Relaxed structures from a DFT study of CH2CHCHCH2O adsorbed on Rh(211)

They can include metastable forms and reference structures, such as a clean host or a free molecule. Learned potentials proposed many of the starting structures, and made any amorphous part.

A slab (C4H6ORh72), relaxed in rev-vdW-DF2 with the first 36 atoms held:
83
Lattice="10.4379 0 0 -2.0876 10.227 0 0 0 25" pbc="T T F"
Rh 9.394 0.852 6
Rh 7.307 2.557 6
Rh 5.219 4.261 6
Rh 3.131 5.966 6
Rh 1.044 7.67 6
Rh -1.044 9.375 6
Rh 3.479 0 6.778
Rh 1.392 1.704 6.778
Rh -0.696 3.409 6.778
Rh 7.654 5.114 6.778
Rh 5.567 6.818 6.778
Rh 3.479 8.523 6.778
Rh 5.915 0.852 7.556
Rh 3.827 2.557 7.556
Rh 1.74 4.261 7.556
Rh -0.348 5.966 7.556
Rh 8.002 7.67 7.556
Rh 5.915 9.375 7.556
Rh 0 0 8.334
Rh 8.35 1.704 8.334
Rh 6.263 3.409 8.334
Rh 4.175 5.114 8.334
Rh 2.088 6.818 8.334
Rh 0 8.523 8.334
Rh 2.436 0.852 9.112
Rh 0.348 2.557 9.112
Rh 8.698 4.261 9.112
Rh 6.611 5.966 9.112
Rh 4.523 7.67 9.112
Rh 2.436 9.375 9.112
Rh 6.959 0 9.89
Rh 4.871 1.704 9.89
Rh 2.783 3.409 9.89
Rh 0.696 5.114 9.89
Rh -1.392 6.818 9.89
Rh 6.959 8.523 9.89
Rh 9.384 0.838 10.655
Rh 7.296 2.543 10.658
Rh 5.207 4.244 10.661
Rh 3.114 5.95 10.656
Rh 1.032 7.657 10.654
Rh -1.054 9.361 10.655
Rh 1.379 1.681 11.402
Rh 9.731 3.383 11.401
Rh 7.64 5.098 11.392
Rh 5.542 6.797 11.402
Rh 3.461 8.504 11.399
Rh 1.373 10.21 11.399
Rh 5.91 0.858 12.177
Rh 3.828 2.556 12.228
Rh 1.754 4.253 12.205
Rh -0.339 5.956 12.178
Rh 7.996 7.673 12.177
Rh 5.914 9.388 12.187
Rh 8.35 1.704 13.04
Rh 6.271 3.417 13.029
Rh 4.176 5.115 13.026
Rh 2.091 6.819 13.036
Rh -0.001 8.521 13.042
Rh 8.34 10.225 13.035
Rh 2.401 0.826 13.694
Rh 0.352 2.559 13.7
Rh 8.686 4.254 13.691
Rh 6.606 5.96 13.695
Rh 4.524 7.674 13.704
Rh 2.421 9.344 13.688
Rh 0.641 5.098 14.418
Rh 9.011 6.776 14.412
Rh 6.937 8.475 14.417
Rh 4.837 1.629 14.471
Rh 2.757 3.378 14.48
Rh 4.813 10.208 14.461
C 6.911 0.86 16.37
C 5.798 1.805 16.415
O 3.142 3.468 16.37
H 7.906 1.303 16.502
H 6.03 2.875 16.484
C 4.449 1.381 16.573
H 4.291 0.312 16.775
H 4.679 10.162 16.954
H 2.396 1.673 17.099
C 3.33 2.266 17.09
H 3.544 2.555 18.141

A slab (C4H6ORh72), relaxed in rev-vdW-DF2 with the first 36 atoms held:
83
Lattice="10.4379 0 0 -2.0876 10.227 0 0 0 25" pbc="T T F"
Rh 9.394 0.852 6
Rh 7.307 2.557 6
Rh 5.219 4.261 6
Rh 3.131 5.966 6
Rh 1.044 7.67 6
Rh -1.044 9.375 6
Rh 3.479 0 6.778
Rh 1.392 1.704 6.778
Rh -0.696 3.409 6.778
Rh 7.654 5.114 6.778
Rh 5.567 6.818 6.778
Rh 3.479 8.523 6.778
Rh 5.915 0.852 7.556
Rh 3.827 2.557 7.556
Rh 1.74 4.261 7.556
Rh -0.348 5.966 7.556
Rh 8.002 7.67 7.556
Rh 5.915 9.375 7.556
Rh 0 0 8.334
Rh 8.35 1.704 8.334
Rh 6.263 3.409 8.334
Rh 4.175 5.114 8.334
Rh 2.088 6.818 8.334
Rh 0 8.523 8.334
Rh 2.436 0.852 9.112
Rh 0.348 2.557 9.112
Rh 8.698 4.261 9.112
Rh 6.611 5.966 9.112
Rh 4.523 7.67 9.112
Rh 2.436 9.375 9.112
Rh 6.959 0 9.89
Rh 4.871 1.704 9.89
Rh 2.783 3.409 9.89
Rh 0.696 5.114 9.89
Rh -1.392 6.818 9.89
Rh 6.959 8.523 9.89
Rh 5.212 4.247 10.647
Rh 1.027 7.656 10.649
Rh 9.38 0.837 10.656
Rh 7.297 2.538 10.656
Rh 3.116 5.951 10.654
Rh -1.058 9.36 10.653
Rh 1.372 1.684 11.402
Rh 9.731 3.387 11.397
Rh 7.641 5.087 11.402
Rh 5.55 6.798 11.398
Rh 3.458 8.505 11.394
Rh 1.37 10.21 11.397
Rh 5.895 0.871 12.208
Rh 3.822 2.568 12.188
Rh 1.76 4.254 12.229
Rh -0.332 5.952 12.198
Rh 8.005 7.668 12.18
Rh 5.904 9.383 12.176
Rh 8.347 1.706 13.04
Rh 6.266 3.41 13.034
Rh 4.186 5.121 13.005
Rh 2.087 6.825 13.019
Rh -0.001 8.515 13.029
Rh 8.344 10.223 13.042
Rh 2.41 0.814 13.679
Rh 0.325 2.539 13.694
Rh 8.69 4.251 13.701
Rh 6.603 5.966 13.694
Rh 4.518 7.668 13.689
Rh 2.424 9.358 13.689
Rh 8.996 6.787 14.412
Rh 6.912 8.487 14.413
Rh 4.831 10.186 14.417
Rh 4.87 1.647 14.462
Rh 2.773 3.411 14.5
Rh 0.64 5.113 14.481
H 3.755 5.563 15.886
O 3.768 2.348 16.056
C 3.249 4.634 16.174
H 1.633 6.885 16.203
C 1.093 5.946 16.368
C 1.849 4.739 16.493
H 5.171 3.783 16.694
C 4.1 3.546 16.798
H 1.39 3.897 17.023
H 0.182 6.037 16.967
H 3.873 3.359 17.864

A slab (C4H6ORh72), relaxed in rev-vdW-DF2 with the first 36 atoms held:
83
Lattice="10.4379 0 0 -2.0876 10.227 0 0 0 25" pbc="T T F"
Rh 9.394 0.852 6
Rh 7.307 2.557 6
Rh 5.219 4.261 6
Rh 3.131 5.966 6
Rh 1.044 7.67 6
Rh -1.044 9.375 6
Rh 3.479 0 6.778
Rh 1.392 1.704 6.778
Rh -0.696 3.409 6.778
Rh 7.654 5.114 6.778
Rh 5.567 6.818 6.778
Rh 3.479 8.523 6.778
Rh 5.915 0.852 7.556
Rh 3.827 2.557 7.556
Rh 1.74 4.261 7.556
Rh -0.348 5.966 7.556
Rh 8.002 7.67 7.556
Rh 5.915 9.375 7.556
Rh 0 0 8.334
Rh 8.35 1.704 8.334
Rh 6.263 3.409 8.334
Rh 4.175 5.114 8.334
Rh 2.088 6.818 8.334
Rh 0 8.523 8.334
Rh 2.436 0.852 9.112
Rh 0.348 2.557 9.112
Rh 8.698 4.261 9.112
Rh 6.611 5.966 9.112
Rh 4.523 7.67 9.112
Rh 2.436 9.375 9.112
Rh 6.959 0 9.89
Rh 4.871 1.704 9.89
Rh 2.783 3.409 9.89
Rh 0.696 5.114 9.89
Rh -1.392 6.818 9.89
Rh 6.959 8.523 9.89
Rh 5.212 4.247 10.646
Rh 1.027 7.656 10.649
Rh 9.38 0.837 10.656
Rh 7.297 2.538 10.655
Rh 3.116 5.951 10.653
Rh -1.058 9.36 10.653
Rh 1.372 1.684 11.402
Rh 9.732 3.387 11.397
Rh 7.641 5.087 11.402
Rh 5.55 6.798 11.398
Rh 3.458 8.505 11.394
Rh 1.37 10.21 11.397
Rh 5.895 0.871 12.207
Rh 3.822 2.568 12.188
Rh 1.76 4.254 12.229
Rh -0.332 5.952 12.198
Rh 8.005 7.668 12.18
Rh 5.904 9.384 12.176
Rh 8.347 1.706 13.04
Rh 6.267 3.41 13.033
Rh 4.186 5.122 13.004
Rh 2.087 6.825 13.02
Rh -0.001 8.515 13.03
Rh 8.345 10.223 13.043
Rh 2.411 0.815 13.679
Rh 0.326 2.539 13.695
Rh 8.69 4.251 13.701
Rh 6.603 5.966 13.693
Rh 4.518 7.668 13.689
Rh 2.424 9.358 13.689
Rh 8.996 6.787 14.412
Rh 6.913 8.487 14.413
Rh 4.831 10.186 14.417
Rh 4.872 1.647 14.461
Rh 2.776 3.413 14.502
Rh 0.639 5.111 14.48
H 3.764 5.575 15.878
O 3.782 2.356 16.058
C 3.267 4.641 16.169
H 1.629 6.875 16.21
C 1.098 5.93 16.371
C 1.868 4.73 16.492
H 5.199 3.795 16.658
C 4.13 3.558 16.785
H 1.42 3.883 17.022
H 0.189 6.009 16.974
H 3.925 3.38 17.857

A slab (C4H6ORh72), relaxed in rev-vdW-DF2 with the first 36 atoms held:
83
Lattice="10.4379 0 0 -2.0876 10.227 0 0 0 25" pbc="T T F"
Rh 9.394 0.852 6
Rh 7.307 2.557 6
Rh 5.219 4.261 6
Rh 3.131 5.966 6
Rh 1.044 7.67 6
Rh -1.044 9.375 6
Rh 3.479 0 6.778
Rh 1.392 1.704 6.778
Rh -0.696 3.409 6.778
Rh 7.654 5.114 6.778
Rh 5.567 6.818 6.778
Rh 3.479 8.523 6.778
Rh 5.915 0.852 7.556
Rh 3.827 2.557 7.556
Rh 1.74 4.261 7.556
Rh -0.348 5.966 7.556
Rh 8.002 7.67 7.556
Rh 5.915 9.375 7.556
Rh 0 0 8.334
Rh 8.35 1.704 8.334
Rh 6.263 3.409 8.334
Rh 4.175 5.114 8.334
Rh 2.088 6.818 8.334
Rh 0 8.523 8.334
Rh 2.436 0.852 9.112
Rh 0.348 2.557 9.112
Rh 8.698 4.261 9.112
Rh 6.611 5.966 9.112
Rh 4.523 7.67 9.112
Rh 2.436 9.375 9.112
Rh 6.959 0 9.89
Rh 4.871 1.704 9.89
Rh 2.783 3.409 9.89
Rh 0.696 5.114 9.89
Rh -1.392 6.818 9.89
Rh 6.959 8.523 9.89
Rh 7.29 2.542 10.65
Rh 9.384 0.838 10.65
Rh 5.209 4.246 10.656
Rh 3.121 5.95 10.655
Rh 1.034 7.649 10.659
Rh -1.051 9.354 10.656
Rh 1.382 1.687 11.393
Rh 9.722 3.389 11.399
Rh 7.635 5.097 11.403
Rh 5.556 6.798 11.399
Rh 3.47 8.497 11.399
Rh 1.382 10.199 11.398
Rh 5.936 0.831 12.2
Rh 3.84 2.553 12.177
Rh 1.736 4.267 12.185
Rh -0.366 5.979 12.207
Rh 7.996 7.684 12.213
Rh 5.93 9.365 12.198
Rh 0.018 0.005 13.004
Rh 8.356 1.698 13.012
Rh 6.266 3.4 13.035
Rh 4.182 5.113 13.044
Rh 2.087 6.819 13.042
Rh 0.001 8.527 13.032
Rh 2.438 0.845 13.691
Rh 0.353 2.541 13.691
Rh 8.697 4.229 13.69
Rh 6.606 5.95 13.687
Rh 4.497 7.641 13.686
Rh 2.439 9.36 13.697
Rh 4.84 1.655 14.416
Rh 2.764 3.355 14.412
Rh 0.678 5.049 14.412
Rh 6.898 0.016 14.476
Rh 9.052 6.749 14.481
Rh 6.958 8.47 14.518
O 6.296 9.958 15.863
C 8.354 7.702 16.535
C 6.916 7.786 16.525
C 9.089 6.48 16.584
H 6.37 6.844 16.649
H -1.531 8.638 16.674
H 8.553 5.558 16.834
H -0.318 6.526 16.947
C 6.222 9.053 16.991
H 5.172 8.851 17.257
H 6.72 9.545 17.846

A slab (C4H6ORh72), relaxed in rev-vdW-DF2 with the first 36 atoms held:
83
Lattice="10.4379 0 0 -2.0876 10.227 0 0 0 25" pbc="T T F"
Rh 9.394 0.852 6
Rh 7.307 2.557 6
Rh 5.219 4.261 6
Rh 3.131 5.966 6
Rh 1.044 7.67 6
Rh -1.044 9.375 6
Rh 3.479 0 6.778
Rh 1.392 1.704 6.778
Rh -0.696 3.409 6.778
Rh 7.654 5.114 6.778
Rh 5.567 6.818 6.778
Rh 3.479 8.523 6.778
Rh 5.915 0.852 7.556
Rh 3.827 2.557 7.556
Rh 1.74 4.261 7.556
Rh -0.348 5.966 7.556
Rh 8.002 7.67 7.556
Rh 5.915 9.375 7.556
Rh 0 0 8.334
Rh 8.35 1.704 8.334
Rh 6.263 3.409 8.334
Rh 4.175 5.114 8.334
Rh 2.088 6.818 8.334
Rh 0 8.523 8.334
Rh 2.436 0.852 9.112
Rh 0.348 2.557 9.112
Rh 8.698 4.261 9.112
Rh 6.611 5.966 9.112
Rh 4.523 7.67 9.112
Rh 2.436 9.375 9.112
Rh 6.959 0 9.89
Rh 4.871 1.704 9.89
Rh 2.783 3.409 9.89
Rh 0.696 5.114 9.89
Rh -1.392 6.818 9.89
Rh 6.959 8.523 9.89
Rh 3.119 5.95 10.649
Rh 9.381 0.839 10.656
Rh 7.295 2.542 10.655
Rh 5.206 4.242 10.654
Rh 1.032 7.66 10.652
Rh -1.06 9.364 10.658
Rh 1.373 1.69 11.402
Rh 9.723 3.389 11.399
Rh 7.638 5.093 11.398
Rh 5.548 6.789 11.404
Rh 3.465 8.507 11.393
Rh 1.365 10.21 11.401
Rh 5.901 0.86 12.177
Rh 3.813 2.576 12.216
Rh 1.731 4.267 12.2
Rh -0.34 5.966 12.18
Rh 8.013 7.673 12.196
Rh 5.919 9.372 12.179
Rh 10.436 0 13.044
Rh 8.352 1.709 13.047
Rh 6.256 3.408 13.034
Rh 4.171 5.108 13.032
Rh 2.098 6.832 13.002
Rh -0.008 8.518 13.039
Rh 2.428 0.841 13.701
Rh 0.335 2.549 13.697
Rh 8.671 4.242 13.687
Rh 6.601 5.961 13.703
Rh 4.513 7.667 13.691
Rh 2.432 9.364 13.691
Rh 4.855 1.645 14.42
Rh 6.908 8.491 14.418
Rh 4.836 10.187 14.411
Rh 2.729 3.38 14.476
Rh 0.702 5.146 14.463
Rh 8.995 6.728 14.476
H 1.848 7.055 15.966
C 1.592 6.011 16.203
O 2.812 3.852 16.347
H 3.701 5.725 16.359
C 0.228 5.779 16.54
C -0.772 6.836 16.461
H -0.383 7.862 16.537
C 2.782 5.216 16.716
H -0.054 4.837 17.026
H 8.754 6.671 17.051
H 2.8 5.244 17.826
